Relaxed structures from a DFT study of SiF3N(CH3)2 adsorbed on Si-terminated MnP-type RhSi(011) (axes b < a < c)

They can include metastable forms and reference structures, such as a clean host or a free molecule. Learned potentials proposed many of the starting structures, and made any amorphous part.

A slab (C2F3H6NRh48Si49), relaxed in rev-vdW-DF2 with the first 48 atoms held:
109
Lattice="13.2151 0 0 -5.5688 11.9845 0 0 0 25" pbc="T T F"
Si 12.645 1.027 6
Si 5.431 1.414 6
Si 7.949 4.023 6
Si 0.735 4.41 6
Si 3.253 7.019 6
Si 9.255 7.406 6
Si -1.443 10.016 6
Si 4.559 10.403 6
Rh 10.353 0.718 6.726
Rh 1.421 2.201 6.726
Rh 5.657 3.714 6.726
Rh 9.94 5.197 6.726
Rh 0.961 6.71 6.726
Rh 5.244 8.194 6.726
Rh -3.735 9.707 6.726
Rh 0.548 11.19 6.726
Rh 3.475 0.243 6.992
Rh 7.711 1.756 6.992
Rh -1.221 3.239 6.992
Rh 3.015 4.752 6.992
Rh 7.298 6.235 6.992
Rh -1.681 7.748 6.992
Rh 2.602 9.231 6.992
Rh 6.838 10.744 6.992
Si 3.701 2.543 7.718
Si 9.702 2.93 7.718
Si -0.995 5.539 7.718
Si 5.006 5.926 7.718
Si 7.524 8.535 7.718
Si 0.31 8.922 7.718
Si 2.828 11.531 7.718
Si -4.386 11.918 7.718
Si 0.161 2.173 8.795
Si 6.162 2.559 8.795
Si 8.68 5.169 8.795
Si 1.466 5.556 8.795
Si 3.984 8.165 8.795
Si -3.23 8.552 8.795
Si -0.712 11.161 8.795
Si 5.289 11.548 8.795
Rh 6.848 0.35 9.521
Rh 11.084 1.863 9.521
Rh 2.152 3.346 9.521
Rh 6.388 4.859 9.521
Rh -2.544 6.343 9.521
Rh 1.692 7.856 9.521
Rh 5.975 9.339 9.521
Rh -3.004 10.852 9.521
Rh 4.223 1.395 9.731
Rh 8.442 2.92 9.732
Rh -0.474 4.391 9.732
Rh 3.746 5.917 9.729
Rh 8.049 7.387 9.727
Rh -0.95 8.913 9.731
Rh 3.353 10.385 9.733
Rh 7.569 11.909 9.724
Si 9.127 0.708 10.483
Si 1.929 1.083 10.48
Si 4.43 3.704 10.48
Si 10.448 4.079 10.485
Si -0.269 6.7 10.482
Si 5.764 7.08 10.474
Si 8.246 9.698 10.475
Si 1.06 10.072 10.481
Si 5.62 0.469 11.663
Si 11.71 0.796 11.662
Si 0.922 3.465 11.665
Si 7.019 3.801 11.667
Si 9.435 6.457 11.667
Si 2.308 6.787 11.659
Si 4.769 9.441 11.688
Si -2.38 9.786 11.666
Rh 6.839 10.574 12.244
Rh 3.32 0.171 12.262
Rh 7.717 1.584 12.263
Rh -1.377 3.168 12.269
Rh 3.016 4.577 12.262
Rh 7.133 6.174 12.268
Rh -1.682 7.577 12.262
Rh 2.451 9.157 12.266
Rh 0.721 1.172 12.501
Rh 5.022 2.645 12.5
Rh 9.24 4.167 12.51
Rh 0.32 5.642 12.505
Rh 4.535 7.154 12.463
Rh 8.829 8.626 12.485
Rh -0.151 10.16 12.501
Rh 4.149 11.627 12.509
Si 9.944 1.95 13.045
Si 2.717 2.347 13.042
Si 5.246 4.953 13.029
Si -1.981 5.346 13.045
Si 0.548 7.948 13.041
Si -4.153 10.934 13.023
Si 1.847 11.336 13.037
Si 6.536 8.341 13.177
H 4.318 9.281 15.06
H 6.38 10.61 15.148
H 4.383 7.503 15.18
N 6.279 8.495 15.268
F 8.657 7.144 15.642
C 4.808 8.439 15.57
H 7.911 9.834 15.619
C 6.822 9.808 15.758
F 6.419 5.793 15.874
Si 7.146 7.175 16.079
H 4.641 8.512 16.657
H 6.572 9.944 16.82
F 7.108 7.482 17.636

A slab (C2F3H6NRh48Si49), relaxed in rev-vdW-DF2 with the first 48 atoms held:
109
Lattice="13.2151 0 0 -5.5688 11.9845 0 0 0 25" pbc="T T F"
Si 12.645 1.027 6
Si 5.431 1.414 6
Si 7.949 4.023 6
Si 0.735 4.41 6
Si 3.253 7.019 6
Si 9.255 7.406 6
Si -1.443 10.016 6
Si 4.559 10.403 6
Rh 10.353 0.718 6.726
Rh 1.421 2.201 6.726
Rh 5.657 3.714 6.726
Rh 9.94 5.197 6.726
Rh 0.961 6.71 6.726
Rh 5.244 8.194 6.726
Rh -3.735 9.707 6.726
Rh 0.548 11.19 6.726
Rh 3.475 0.243 6.992
Rh 7.711 1.756 6.992
Rh -1.221 3.239 6.992
Rh 3.015 4.752 6.992
Rh 7.298 6.235 6.992
Rh -1.681 7.748 6.992
Rh 2.602 9.231 6.992
Rh 6.838 10.744 6.992
Si 3.701 2.543 7.718
Si 9.702 2.93 7.718
Si -0.995 5.539 7.718
Si 5.006 5.926 7.718
Si 7.524 8.535 7.718
Si 0.31 8.922 7.718
Si 2.828 11.531 7.718
Si -4.386 11.918 7.718
Si 0.161 2.173 8.795
Si 6.162 2.559 8.795
Si 8.68 5.169 8.795
Si 1.466 5.556 8.795
Si 3.984 8.165 8.795
Si -3.23 8.552 8.795
Si -0.712 11.161 8.795
Si 5.289 11.548 8.795
Rh 6.848 0.35 9.521
Rh 11.084 1.863 9.521
Rh 2.152 3.346 9.521
Rh 6.388 4.859 9.521
Rh -2.544 6.343 9.521
Rh 1.692 7.856 9.521
Rh 5.975 9.339 9.521
Rh -3.004 10.852 9.521
Rh 4.226 1.397 9.733
Rh 8.441 2.921 9.724
Rh -0.473 4.391 9.731
Rh 3.746 5.916 9.732
Rh 8.045 7.387 9.732
Rh -0.95 8.913 9.729
Rh 3.353 10.383 9.727
Rh 7.569 11.909 9.731
Si 9.119 0.709 10.475
Si 1.933 1.084 10.481
Si 4.431 3.704 10.483
Si 10.448 4.08 10.48
Si -0.266 6.7 10.48
Si 5.753 7.075 10.485
Si 8.25 9.696 10.482
Si 1.068 10.076 10.475
Si 5.642 0.453 11.688
Si 11.708 0.798 11.666
Si 0.924 3.466 11.663
Si 7.015 3.792 11.662
Si 9.441 6.461 11.665
Si 2.323 6.797 11.667
Si 4.739 9.453 11.667
Si -2.388 9.783 11.659
Rh 7.712 1.585 12.244
Rh 3.323 0.169 12.266
Rh -1.376 3.167 12.262
Rh 3.021 4.58 12.263
Rh 7.142 6.164 12.269
Rh -1.68 7.573 12.262
Rh 2.437 9.17 12.268
Rh 6.837 10.573 12.262
Rh 0.722 1.171 12.501
Rh 5.022 2.638 12.509
Rh 9.241 4.168 12.501
Rh 0.326 5.641 12.5
Rh 4.544 7.163 12.51
Rh 8.84 8.638 12.505
Rh -0.161 10.151 12.463
Rh 4.133 11.622 12.485
Si 9.935 1.945 13.022
Si 2.72 2.348 13.037
Si 5.248 4.946 13.045
Si -1.979 5.343 13.042
Si 0.55 7.949 13.029
Si 6.538 8.342 13.045
Si -4.148 10.944 13.041
Si 1.84 11.337 13.177
H 5.205 0.32 15.058
H 7.282 1.621 15.152
H -0.325 10.527 15.178
N 1.585 11.492 15.269
H 8.804 0.825 15.62
F 3.945 10.11 15.645
C 0.113 11.457 15.569
C 7.715 0.812 15.76
F 1.69 8.788 15.874
Si 2.434 10.161 16.081
H -0.055 11.533 16.656
H 7.467 0.95 16.823
F 2.398 10.467 17.637

A slab (C2F3H6NRh48Si49), relaxed in rev-vdW-DF2 with the first 48 atoms held:
109
Lattice="13.2151 0 0 -5.5688 11.9845 0 0 0 25" pbc="T T F"
Si 12.645 1.027 6
Si 5.431 1.414 6
Si 7.949 4.023 6
Si 0.735 4.41 6
Si 3.253 7.019 6
Si 9.255 7.406 6
Si -1.443 10.016 6
Si 4.559 10.403 6
Rh 10.353 0.718 6.726
Rh 1.421 2.201 6.726
Rh 5.657 3.714 6.726
Rh 9.94 5.197 6.726
Rh 0.961 6.71 6.726
Rh 5.244 8.194 6.726
Rh -3.735 9.707 6.726
Rh 0.548 11.19 6.726
Rh 3.475 0.243 6.992
Rh 7.711 1.756 6.992
Rh -1.221 3.239 6.992
Rh 3.015 4.752 6.992
Rh 7.298 6.235 6.992
Rh -1.681 7.748 6.992
Rh 2.602 9.231 6.992
Rh 6.838 10.744 6.992
Si 3.701 2.543 7.718
Si 9.702 2.93 7.718
Si -0.995 5.539 7.718
Si 5.006 5.926 7.718
Si 7.524 8.535 7.718
Si 0.31 8.922 7.718
Si 2.828 11.531 7.718
Si -4.386 11.918 7.718
Si 0.161 2.173 8.795
Si 6.162 2.559 8.795
Si 8.68 5.169 8.795
Si 1.466 5.556 8.795
Si 3.984 8.165 8.795
Si -3.23 8.552 8.795
Si -0.712 11.161 8.795
Si 5.289 11.548 8.795
Rh 6.848 0.35 9.521
Rh 11.084 1.863 9.521
Rh 2.152 3.346 9.521
Rh 6.388 4.859 9.521
Rh -2.544 6.343 9.521
Rh 1.692 7.856 9.521
Rh 5.975 9.339 9.521
Rh -3.004 10.852 9.521
Rh 4.224 1.396 9.729
Rh 8.442 2.923 9.733
Rh -0.473 4.392 9.732
Rh 3.744 5.918 9.727
Rh 8.047 7.388 9.724
Rh -0.95 8.911 9.732
Rh 3.35 10.385 9.731
Rh 7.568 11.908 9.731
Si 9.124 0.711 10.481
Si 1.929 1.084 10.48
Si 4.428 3.716 10.474
Si 10.447 4.081 10.483
Si -0.268 6.7 10.485
Si 5.756 7.071 10.475
Si 8.252 9.696 10.48
Si 1.057 10.07 10.482
Si 5.619 0.459 11.659
Si 11.709 0.8 11.663
Si 0.925 3.473 11.667
Si 6.989 3.81 11.688
Si 9.439 6.462 11.662
Si 2.316 6.783 11.667
Si 4.745 9.456 11.666
Si -2.379 9.786 11.665
Rh 7.143 6.164 12.243
Rh 3.316 0.17 12.262
Rh 7.708 1.587 12.265
Rh -1.379 3.172 12.263
Rh 3.03 4.576 12.268
Rh -1.679 7.577 12.269
Rh 2.448 9.158 12.262
Rh 6.838 10.573 12.262
Rh 0.718 1.175 12.5
Rh 5.013 2.634 12.463
Rh 9.232 4.168 12.509
Rh 0.322 5.642 12.51
Rh 4.538 7.147 12.484
Rh 8.842 8.639 12.501
Rh -0.151 10.158 12.505
Rh 4.145 11.635 12.501
Si 9.939 1.958 13.037
Si 2.717 2.35 13.029
Si -1.986 5.345 13.045
Si 0.551 7.946 13.045
Si 6.533 8.332 13.022
Si -4.149 10.943 13.042
Si 1.845 11.337 13.041
Si 5.246 4.949 13.177
H 7.047 3.35 15.056
H 5.416 2.642 15.177
H 7.36 5.78 15.151
N 5.494 4.781 15.266
C 6.077 3.429 15.568
F 3.251 6.346 15.643
H 6.001 6.83 15.62
C 6.445 5.836 15.759
F 2.994 3.744 15.873
Si 3.929 4.996 16.078
H 6.216 3.31 16.654
H 6.673 5.667 16.821
F 4.224 5.091 17.634

A slab (C2F3H6NRh48Si49), relaxed in rev-vdW-DF2 with the first 48 atoms held:
109
Lattice="13.2151 0 0 -5.5688 11.9845 0 0 0 25" pbc="T T F"
Si 12.645 1.027 6
Si 5.431 1.414 6
Si 7.949 4.023 6
Si 0.735 4.41 6
Si 3.253 7.019 6
Si 9.255 7.406 6
Si -1.443 10.016 6
Si 4.559 10.403 6
Rh 10.353 0.718 6.726
Rh 1.421 2.201 6.726
Rh 5.657 3.714 6.726
Rh 9.94 5.197 6.726
Rh 0.961 6.71 6.726
Rh 5.244 8.194 6.726
Rh -3.735 9.707 6.726
Rh 0.548 11.19 6.726
Rh 3.475 0.243 6.992
Rh 7.711 1.756 6.992
Rh -1.221 3.239 6.992
Rh 3.015 4.752 6.992
Rh 7.298 6.235 6.992
Rh -1.681 7.748 6.992
Rh 2.602 9.231 6.992
Rh 6.838 10.744 6.992
Si 3.701 2.543 7.718
Si 9.702 2.93 7.718
Si -0.995 5.539 7.718
Si 5.006 5.926 7.718
Si 7.524 8.535 7.718
Si 0.31 8.922 7.718
Si 2.828 11.531 7.718
Si -4.386 11.918 7.718
Si 0.161 2.173 8.795
Si 6.162 2.559 8.795
Si 8.68 5.169 8.795
Si 1.466 5.556 8.795
Si 3.984 8.165 8.795
Si -3.23 8.552 8.795
Si -0.712 11.161 8.795
Si 5.289 11.548 8.795
Rh 6.848 0.35 9.521
Rh 11.084 1.863 9.521
Rh 2.152 3.346 9.521
Rh 6.388 4.859 9.521
Rh -2.544 6.343 9.521
Rh 1.692 7.856 9.521
Rh 5.975 9.339 9.521
Rh -3.004 10.852 9.521
Rh 4.226 1.397 9.733
Rh 8.441 2.921 9.724
Rh -0.473 4.391 9.731
Rh 3.746 5.916 9.732
Rh 8.045 7.387 9.732
Rh -0.95 8.913 9.729
Rh 3.353 10.383 9.727
Rh 7.569 11.909 9.731
Si 9.119 0.709 10.475
Si 1.933 1.084 10.481
Si 4.431 3.704 10.483
Si 10.448 4.08 10.48
Si -0.266 6.7 10.48
Si 5.753 7.075 10.485
Si 8.25 9.697 10.482
Si 1.068 10.076 10.475
Si 5.642 0.453 11.688
Si 11.708 0.798 11.666
Si 0.924 3.466 11.663
Si 7.014 3.793 11.662
Si 9.441 6.461 11.665
Si 2.323 6.797 11.667
Si 4.739 9.453 11.667
Si -2.388 9.783 11.659
Rh 7.712 1.585 12.243
Rh 3.324 0.169 12.266
Rh -1.376 3.167 12.262
Rh 3.021 4.581 12.263
Rh 7.142 6.164 12.269
Rh -1.68 7.573 12.262
Rh 2.437 9.17 12.268
Rh 6.837 10.573 12.262
Rh 0.722 1.171 12.501
Rh 5.021 2.638 12.509
Rh 9.241 4.168 12.501
Rh 0.326 5.641 12.5
Rh 4.544 7.163 12.51
Rh 8.84 8.638 12.505
Rh -0.161 10.151 12.463
Rh 4.133 11.622 12.485
Si 9.935 1.945 13.022
Si 2.72 2.348 13.037
Si 5.248 4.946 13.045
Si -1.979 5.343 13.042
Si 0.55 7.949 13.03
Si 6.538 8.342 13.045
Si -4.148 10.944 13.041
Si 1.84 11.337 13.177
H 5.197 0.311 15.056
H 7.268 1.624 15.149
H -0.322 10.518 15.181
N 1.582 11.495 15.269
H 8.794 0.837 15.619
F 3.95 10.128 15.648
C 0.11 11.452 15.57
C 7.705 0.819 15.758
F 1.703 8.792 15.877
Si 2.439 10.17 16.083
H -0.057 11.53 16.656
H 7.455 0.957 16.82
F 2.4 10.478 17.639
